Relaxed structures: amorphous Zr51La20Au19Cu10

A learned potential made each cell by melting and quenching, and DFT then relaxed it at 0 K.

A cell of the glass, with its volume free (Au19Cu10La19Zr50), relaxed in r2SCAN:
98
Lattice="13.2906 0 0 0 13.2906 0 0 0 13.2906" pbc="T T T"
Zr 8.445 8.753 0.219
La 4.915 9.783 0.299
La 1.444 11.48 0.338
Au 1.09 3.76 0.55
La 3.262 6.035 0.716
Au 1.576 8.55 0.738
Au 10.692 6.669 0.979
Zr 4.747 13.287 1.064
Au 9.422 1.282 1.353
Cu 5.865 4.72 1.435
Zr 0.081 6.267 1.403
Au 6.352 7.356 1.697
La 11.481 3.51 1.75
Zr 6.812 2.085 1.994
Zr 7.439 12.318 1.996
Zr 8.348 5.222 2.138
Au 9.368 10.395 2.372
La 1.834 1.467 2.472
Au 4.327 3.078 2.649
Cu 8.941 7.754 2.589
La 12.159 9.209 3.019
La 11.443 13.029 3.019
Cu 2.168 4.787 3.165
Au 4.842 11.394 3.153
Au 1.012 11.702 3.355
La 2.823 9.152 3.625
Zr 6.798 9.313 3.596
Zr 4.949 5.868 3.742
Zr 10.856 6.35 4.067
Au 0.346 6.531 4.066
Zr 5.38 0.658 4.238
Zr 8.468 1.073 4.439
Zr 6.711 3.601 4.661
Zr 9.806 3.782 4.678
Cu 9.314 8.628 4.707
Cu 7.134 11.826 4.703
Zr 7.743 6.448 4.957
Au 0.239 0.703 5.205
La 0.108 3.652 5.198
Zr 9.697 11.298 5.24
Zr 3.51 3.431 5.292
Zr 2.743 12.68 5.412
Au 5.132 8.027 5.639
Zr 2.647 6.439 5.687
Au 0.453 8.605 5.907
Zr 12.712 11.266 5.851
Zr 5.087 10.826 6.048
Zr 10.869 0.705 6.356
Zr 10.898 8.614 6.754
Zr 5.567 5.248 6.933
Zr 5.418 1.954 6.978
Zr 9.736 5.775 7.029
Au 2.301 1.735 7.112
Cu 11.134 3.353 7.108
Zr 12.782 6.089 7.102
Zr 7.777 13.014 7.103
Zr 8.234 3.049 7.248
La 7.627 9.375 7.249
Zr 2.328 10.238 7.252
Zr 2.513 4.777 8.023
Cu 1.7 7.546 8.034
Zr 10.713 11.399 8.132
Zr 0.514 12.836 8.07
Zr 4.306 7.634 8.301
Zr 4.178 12.723 8.268
Zr 0.08 3.081 8.723
Zr 13.091 9.483 8.745
La 7.605 6.874 9.317
Au 4.52 10.184 9.335
La 9.907 0.78 9.476
Zr 4.73 3.7 9.478
Zr 10.532 4.121 9.546
Zr 11.184 7.127 9.505
Zr 6.38 1.106 9.633
Zr 2.587 1.403 9.824
Zr 6.954 11.619 9.818
Au 0.488 6.195 9.896
Zr 7.669 3.725 10.244
Zr 1.824 11.63 10.232
Cu 3.666 5.932 10.511
La 9.336 9.609 10.495
Au 12.294 11.49 10.659
La 2.356 8.472 10.981
Cu 6.308 9.222 11.004
Zr 1.858 4.002 11.148
Zr 4.508 12.485 11.427
La 12.952 1.26 11.601
Zr 12.304 4.805 11.894
Zr 9.506 5.802 11.898
Zr 9.953 2.544 12.074
La 6.156 6.246 12.099
La 12.101 8.728 12.322
Zr 7.23 0.574 12.512
Cu 7.19 11.191 12.541
La 4.672 2.885 12.612
Au 2.465 0.834 12.67
La 10.19 12.108 12.918
Au 7.765 3.673 13.15

A cell of the glass, with its volume free (Au19Cu10La21Zr52), relaxed in r2SCAN:
102
Lattice="13.4299 0 0 0 13.4299 0 0 0 13.4299" pbc="T T T"
La 1.192 3.126 0.063
Cu 1.184 10.587 0.323
La 12.155 9.018 0.553
Zr 9.649 10.529 0.804
Zr 6.773 2.419 0.889
La 10.824 5.646 0.923
Au 8.463 7.781 0.986
Cu 4.299 7.425 1.101
Zr 1.466 13.066 1.086
Zr 9.735 0.143 1.291
Zr 4.313 0.624 1.369
Zr 6.96 12.506 1.365
Cu 7.909 5.212 1.63
Cu 12.806 1.063 1.839
La 0.889 6.836 1.84
Au 9.352 2.937 1.872
La 3.825 4.344 2.166
La 4.083 10.257 2.238
Zr 12.014 12.058 2.63
Zr 7.588 9.807 2.793
Au 2.104 1.902 2.974
Zr 6.109 7.022 3.024
Zr 13.122 3.478 3.187
Cu 3.103 12.824 3.33
La 1.063 10.234 3.456
Zr 6.634 4.071 3.618
Zr 9.208 6.868 3.577
Au 3.365 7.52 3.645
Zr 7.661 1.257 3.858
Zr 11.021 1.261 3.943
Au 11.921 6.055 3.959
La 11.127 9.227 3.979
Zr 9.077 12.197 4.12
Zr 5.979 11.94 4.27
Zr 9.649 3.979 4.433
Zr 4.678 1.603 4.455
Zr 0.582 0.219 4.602
Zr 1.496 5.669 4.628
Zr 4.457 5.292 5.408
Zr 5.44 8.578 5.619
Zr 8.416 9.286 5.619
Zr 2 2.971 5.75
Zr 7.425 6.148 5.763
Zr 11.531 12.245 5.768
La 3.262 12.082 5.982
Zr 13.04 7.703 6.208
Zr 2.449 8.637 6.163
Zr 12.539 4.413 6.277
Zr 6.867 3.124 6.391
Zr 9.509 1.194 6.49
Zr 6.505 0.117 6.587
Au 12.413 1.663 6.557
Zr 10.05 6.798 6.615
Zr 0.319 10.789 6.721
Au 8.982 11.737 7.074
Cu 4.006 1.36 7.173
Au 9.709 4.091 7.236
Zr 1.795 5.997 7.539
Zr 5.962 10.762 7.464
Zr 11.012 9.613 7.703
Au 3.852 3.792 7.802
Au 5.437 6.162 7.849
La 1.205 0.436 8.236
Zr 7.362 8.307 8.262
Zr 4.149 8.511 8.628
Zr 12.083 6.351 8.685
Au 8.439 2.067 8.843
Au 2.606 10.807 8.768
Zr 0.8 8.591 8.922
Zr 5.68 2.092 9.232
La 0.902 3.497 9.2
Cu 9.736 7.738 9.245
Zr 4.525 12.815 9.25
La 11.221 13 9.321
Cu 8.745 10.309 9.383
Zr 7.611 12.819 9.365
Cu 13.404 11.165 9.511
La 7.85 5.119 9.676
La 11.278 3.251 9.777
La 3.933 5.351 10.423
Zr 5.905 10.51 10.605
Au 5.886 7.699 10.812
La 11.207 9.646 10.931
Au 0.182 0.88 11.322
Au 10.49 6.216 11.302
Zr 1.891 11.965 11.312
La 0.101 6.331 11.505
La 3.372 1.756 11.633
Zr 8.482 8.347 11.63
Cu 0.447 9.711 11.559
La 8.875 1.457 11.804
Au 5.983 3.439 11.818
Zr 6.031 0.048 11.963
Zr 8.492 11.596 12.014
La 3.043 8.713 12.194
Au 8.634 4.431 12.607
Au 4.096 11.771 12.949
Zr 12.273 12.348 12.893
Au 2.863 5.726 13.101
La 11.614 2.613 13.223
Zr 6.283 6.187 13.154
Zr 6.305 9.694 13.363

A cell of the glass, with its volume free (Au19Cu10La19Zr50), relaxed in r2SCAN:
98
Lattice="13.2699 0 0 0 13.2699 0 0 0 13.2699" pbc="T T T"
Zr 0.941 6.172 0.103
Zr 6.317 5.087 0.318
La 12.977 2.549 0.357
Zr 3.279 3.84 0.368
Cu 7.686 0.253 0.485
La 10.643 6.087 0.56
Zr 3.33 0.356 0.705
La 9.383 2.53 0.878
La 11.792 9.248 1.076
Zr 5.758 2.095 1.234
Zr 3.809 6.917 1.283
Cu 2.731 10.93 1.282
Zr 7.043 8.272 1.462
Zr 6.099 11.757 1.852
La 10.659 12.813 2.065
Au 8.127 5.726 2.327
Zr 1.505 8.531 2.401
Cu 9.036 10.24 2.432
Cu 2.938 2.327 2.519
Au 0.369 11.351 2.676
Zr 4.795 4.546 3.044
Zr 4.498 9.341 2.982
Au 7.353 0.568 3.116
Au 12.331 7.106 3.111
La 1.243 4.839 3.229
Au 3.524 12.546 3.263
La 0.528 1.093 3.391
Zr 9.459 7.859 3.529
La 11.125 4.125 3.589
Zr 7.518 3.385 3.661
Au 7.105 9.628 4.125
Au 9.751 1.517 4.228
Zr 4.722 1.676 4.314
Zr 6.313 6.72 4.585
Zr 3.306 7.172 4.607
Zr 8.738 11.871 4.589
Zr 2.391 10.371 4.657
La 11.815 10.111 4.885
Au 8.749 5.643 5.237
Cu 0.627 8.01 5.192
Zr 5.525 11.984 5.198
Cu 3.561 4.531 5.507
Zr 11.452 6.679 5.757
Zr 7.426 1.105 5.992
La 11.896 0.51 6.124
Zr 2.295 12.874 6.055
Zr 2.062 2.491 6.209
Au 12.684 3.64 6.196
Zr 5.993 3.815 6.182
Zr 5.078 9.147 6.206
La 8.722 8.733 6.618
Zr 1.258 5.754 6.72
Cu 0.648 10.537 6.822
La 9.686 3.404 6.984
Zr 4.706 1.013 7.308
Zr 2.376 8.587 7.295
Zr 4.437 6.37 7.508
La 7.423 11.634 7.801
Zr 7.54 5.787 7.871
Zr 12.697 8.097 7.989
Au 9.482 0.629 8.136
Zr 3.82 11.333 8.218
Au 0.36 12.634 8.188
Cu 0.979 3.504 8.422
Zr 3.728 3.733 8.704
Au 10.102 6.988 8.664
Zr 12.222 5.22 8.759
Zr 6.843 2.762 8.932
La 10.965 11.125 8.867
Zr 2.32 0.969 9.146
Zr 6.322 8.223 9.06
Zr 1.568 6.678 9.636
Zr 1.034 10.257 9.692
Au 5.336 0.002 9.862
La 11.981 1.746 9.864
Zr 3.75 8.993 10.153
Zr 5.829 5.217 10.356
La 9.171 4.761 10.724
Cu 0.228 12.661 10.747
Zr 6.196 10.75 10.772
La 8.374 0.366 10.925
Zr 1.563 3.839 10.962
La 8.992 8.425 11.036
Zr 12.333 7.671 11.105
Zr 4.486 2.191 11.334
Zr 3.207 11.773 11.408
Au 12.21 4.729 11.53
Au 12.008 10.435 11.615
Zr 3.529 6.182 11.699
Au 1.729 1.163 11.927
Au 7.134 2.913 12.03
Au 6.179 7.632 12.009
Au 11.27 13.236 12.366
Zr 1.734 8.877 12.522
Cu 5.625 12.727 12.618
La 8.823 10.935 12.971
Zr 4.663 9.687 13.23
Zr 0.56 11.975 13.238

A cell of the glass, with its volume free (Au19Cu10La21Zr52), relaxed in r2SCAN:
102
Lattice="13.4607 0 0 0 13.4607 0 0 0 13.4607" pbc="T T T"
La 5.18 10.685 0.107
Zr 10.723 6.099 0.369
La 7.435 7.813 0.423
Zr 11.936 9 0.456
Au 9.328 3.773 0.712
Zr 12.83 3.76 0.769
La 10.232 1.042 1.181
Zr 2.6 2.81 1.152
La 6.591 2.703 1.33
Cu 1.127 8.186 1.594
Zr 0.185 0.808 1.843
La 4.505 0.12 1.961
Au 7.638 13.146 1.98
Zr 5.075 5.549 2.077
Zr 2.152 5.515 2.163
Au 8.066 10.028 2.374
La 1.465 11.11 2.413
Au 8.054 5.702 2.477
Zr 12.727 6.352 2.452
Zr 3.509 8.245 2.832
Zr 10.042 7.806 2.947
La 10.814 11.467 2.944
Zr 10.5 4.451 3.247
Au 5.133 10.46 3.193
Au 12.713 9.108 3.317
Au 2.169 0.867 3.646
Zr 0.444 3.625 3.628
Au 11.806 1.763 3.665
Zr 3.873 3.251 3.931
Zr 6.693 7.861 3.917
Au 6.454 1.713 4.216
Zr 6.802 4.577 4.742
Zr 4.12 6.24 4.813
La 7.278 12.088 4.761
Cu 8.882 9.298 4.863
Cu 11.879 6.225 4.994
Zr 1.13 7.273 4.983
La 3.508 12.025 5.235
La 9.437 1.082 5.261
Au 1.05 10.113 5.345
La 12.99 12.795 5.581
Cu 4.503 1.157 5.771
Au 1.835 4.689 5.849
Zr 9.255 6.569 5.832
Cu 6.266 9.738 5.819
Zr 11.655 8.896 5.876
Au 10.195 11.402 6.03
Zr 3.734 9.031 6.064
Zr 1.932 1.892 6.153
La 12.107 3.381 6.377
Au 9.055 3.802 6.365
Zr 6.178 6.922 6.813
Zr 4.519 3.867 6.932
Zr 6.798 1.432 7.154
Zr 8.379 9.336 7.428
Zr 13.181 6.321 7.692
Zr 3.098 6.719 7.761
Zr 0.813 9.008 7.932
Au 11.308 0.126 8.039
Cu 0.57 0.841 8.035
Zr 5.532 11.939 7.993
Cu 5.586 9.203 8.138
Zr 2.328 12.007 8.134
Zr 8.581 12.58 8.145
Zr 7.17 4.588 8.299
Au 10.867 7.806 8.376
Zr 3.921 1.148 8.519
Zr 1.664 3.853 8.649
Cu 8.342 6.982 8.684
Zr 11.016 10.719 8.667
Zr 10.258 4.935 8.853
Zr 9.164 2.159 8.999
Zr 12.3 2.333 9.479
Cu 6.055 2.615 9.482
La 3.219 9.514 9.895
Zr 4.224 4.451 9.958
La 0.036 11.954 9.995
Zr 1.699 6.548 10.226
Zr 6.833 0.236 10.289
La 5.897 7.358 10.342
La 7.555 10.447 10.375
Zr 1.68 1.279 10.484
Zr 12.618 5.187 10.569
Zr 12.735 8.366 10.576
Zr 3.881 12.555 10.784
Zr 10.264 0.033 10.863
La 9.684 7.599 11.241
Au 11.122 10.489 11.527
Zr 10.573 3.274 11.699
La 7.426 4.543 11.69
Zr 4.385 1.828 11.865
Zr 1.675 3.968 11.907
Au 8.317 1.587 12.219
Au 12.795 1.5 12.253
La 1.38 10.123 12.597
Au 4.411 4.51 12.908
Cu 6.265 13.446 12.95
Zr 0.2 6.566 13.002
La 3.577 7.358 13.048
Zr 1.985 0.168 13.146
La 8.805 11.53 13.171
Zr 12.389 12.372 13.188

A cell of the glass, with its volume free (Au19Cu10La19Zr50), relaxed in r2SCAN:
98
Lattice="13.2555 0 0 0 13.2555 0 0 0 13.2555" pbc="T T T"
Cu 3.674 3.975 0.116
Au 10.322 4.044 0.214
Zr 2.594 9.728 0.219
Au 10.873 10.562 0.288
La 0.081 12.333 0.437
Zr 6.532 10.711 0.786
Cu 0.922 7.427 0.91
Zr 1.258 4.525 0.986
Au 12.449 2.217 1.109
Zr 4.944 1.878 1.242
Zr 3.752 6.767 1.22
La 10.834 7.161 1.183
Zr 7.12 7.668 1.44
Au 6.017 4.804 1.499
Zr 3.804 12.164 1.605
Zr 1.898 1.526 1.833
Cu 4.643 9.191 1.986
La 8.445 2.495 2.256
Zr 9.007 10.215 2.352
Cu 2.019 9.022 2.699
Au 8.57 5.458 2.877
Zr 3.66 4.151 2.985
La 11.589 4.493 3.083
La 12.385 9.759 3.149
Au 9.365 12.873 3.274
Zr 1.271 6.373 3.356
La 12.044 0.665 3.641
La 6.401 12.685 3.571
Zr 1.553 12.088 3.653
Cu 3.758 7.582 3.901
Zr 3.661 1.073 4.019
Zr 6.538 9.287 3.963
Zr 6.096 6.312 4.055
Zr 9.372 8.026 4.211
Zr 1.143 3.431 4.252
Zr 3.651 10.244 4.373
Cu 11.982 7.273 4.466
La 6.168 3.119 5.323
Zr 8.619 10.874 5.438
Zr 1.389 8.393 5.673
Zr 3.085 5.471 5.761
Au 12.09 2.921 5.906
La 9.538 5.048 5.965
Cu 1.341 11.078 6.099
Zr 0.997 0.779 6.178
La 9.422 1.164 6.212
Zr 13.134 5.729 6.205
Au 3.232 2.667 6.35
Au 5.777 10.699 6.474
Zr 3.637 12.763 6.531
Au 6.389 0.364 6.599
Zr 4.816 7.782 6.586
Zr 7.732 8.157 6.564
La 11.723 11.359 6.582
Au 6.475 5.514 6.949
Zr 11.005 8.027 7.034
Zr 3.172 9.817 7.701
Zr 1.131 3.885 7.933
Zr 7.923 11.936 8.127
Cu 4.928 1.764 8.204
Zr 12.24 1.36 8.305
Zr 2.074 6.788 8.322
Au 11.211 4.098 8.46
Zr 0.228 9.168 8.475
Zr 4.403 4.457 8.646
Au 9.159 9.577 8.625
Zr 1.328 12.107 8.646
La 8.181 3.406 8.966
Zr 2.354 1.579 9.098
Zr 5.953 9.431 9.071
La 7.785 6.741 9.394
Zr 4.631 12.266 9.448
Zr 12.762 6.082 9.514
Au 9.794 0.658 9.614
Zr 6.975 0.949 9.729
Au 4.434 7.231 9.742
Cu 10.913 8.018 9.762
La 11.29 11.4 10.07
Zr 2.508 10.024 10.535
Au 0.215 0.173 10.806
Zr 2.259 4.427 10.772
Zr 7.388 11.48 10.915
Zr 4.528 2.383 11.138
Zr 10.284 5.674 11.103
La 12.082 2.783 11.29
Zr 2.296 7.213 11.718
Zr 5.157 5.479 11.83
La 8.743 9.053 11.86
La 12.832 8.95 11.962
Cu 4.732 11.055 11.971
Zr 2.874 12.918 11.978
La 7.502 3.15 12.343
Au 12.877 5.817 12.335
Zr 5.231 8.518 12.258
Au 1.734 2.195 12.364
Zr 6.038 0.165 12.518
Au 7.896 6.169 12.49
La 9.59 0.035 13.024

A cell of the glass, with its volume free (Au19Cu10La21Zr52), relaxed in r2SCAN:
102
Lattice="13.4798 0 0 0 13.4798 0 0 0 13.4798" pbc="T T T"
Zr 0.38 2.223 0.146
Zr 9.019 5.115 0.061
Zr 2.794 0.454 0.237
Zr 10.426 1.918 0.225
Au 5.233 2.159 0.231
La 1.383 9.341 0.415
Au 4.617 9.087 0.564
Zr 9.471 12.375 0.941
Cu 7.835 2.384 1.049
Cu 11.287 10.417 0.967
La 11.904 7.054 1.195
Zr 3.026 6.896 1.321
Zr 7.213 9.849 1.276
Au 12.46 4.055 1.598
Zr 6.39 4.571 1.729
La 0.318 12.134 1.727
La 3.152 3.711 2
La 5.991 13.268 2.028
Zr 8.398 7.017 2.236
Au 11.787 0.893 2.342
Cu 9.622 9.585 2.591
Zr 5.59 7.416 2.762
Zr 8.831 0.992 3.126
La 9.81 3.918 3.088
Au 3.069 13.223 3.066
Au 1.419 8.369 3.263
Zr 12.265 9.288 3.301
La 4.106 10.256 3.323
Cu 8.094 11.67 3.323
Cu 6.695 2.548 3.463
La 0.948 1.837 3.574
La 0.35 5.582 4.05
La 10.784 12.139 4.154
Cu 5.183 4.396 4.348
Zr 7.374 9.288 4.31
Zr 3.38 6.487 4.63
Zr 7.176 6.133 4.799
La 1.001 11.627 4.934
La 10.561 6.795 5.132
La 4.428 1.534 5.263
Cu 2.87 3.976 5.382
La 11.579 1.86 5.522
Au 5.247 8.269 5.819
Au 2.358 8.996 5.827
Au 12.385 9.638 6.043
La 7.84 3.247 6.089
La 7.35 12.76 6.144
La 9.4 9.585 6.301
Au 12.228 4.887 6.662
Zr 4.11 11.043 6.685
Zr 5.027 5.551 7.131
Cu 2.301 5.716 7.109
Zr 0.365 7.597 7.229
Zr 11.89 12.165 7.348
Au 9.506 0.772 7.594
Zr 7.817 6.747 7.572
La 0.976 3.222 7.668
La 1.97 13.465 7.659
Au 5.134 13.405 8.107
Zr 6.385 9.509 8.153
Zr 1.156 10.53 8.221
Au 10.566 6.778 8.348
Zr 3.551 8.215 8.341
Au 12.463 1.062 8.519
Au 9.542 11.345 8.721
La 10.439 3.543 8.845
La 4.014 2.947 8.916
Au 6.938 4.318 8.955
Zr 11.754 9.219 9.015
Zr 7.21 1.605 9.402
Zr 13.037 5.696 9.453
Zr 8.739 8.731 9.72
Zr 4.056 10.993 9.686
Zr 2.72 5.814 9.916
Zr 7.041 12.145 9.96
Zr 5.804 6.781 10.061
Zr 12.509 11.981 10.092
Zr 0.886 8.329 10.23
Zr 9.909 0.32 10.377
Zr 8.689 5.912 10.747
Cu 0.674 3.594 10.832
Zr 1.398 0.798 10.897
Zr 4.604 0.563 11.081
Au 12.171 1.808 11.192
Zr 11.467 7.119 11.437
Zr 6.407 9.501 11.376
Au 9.085 2.988 11.475
Zr 3.544 8.326 11.574
Zr 9.765 11.078 11.615
Zr 1.578 11.353 11.564
Zr 6.396 3.863 11.816
Zr 2.924 3.056 12.071
Zr 12.394 9.81 12.14
Zr 11.825 4.316 12.212
Zr 7.523 0.709 12.397
Zr 0.921 5.997 12.402
Au 4.07 5.531 12.521
Zr 4.593 11.514 12.647
Zr 12.204 12.905 12.708
Cu 7.385 11.64 12.833
Zr 9.167 8.414 12.882
Zr 6.498 6.875 13.112
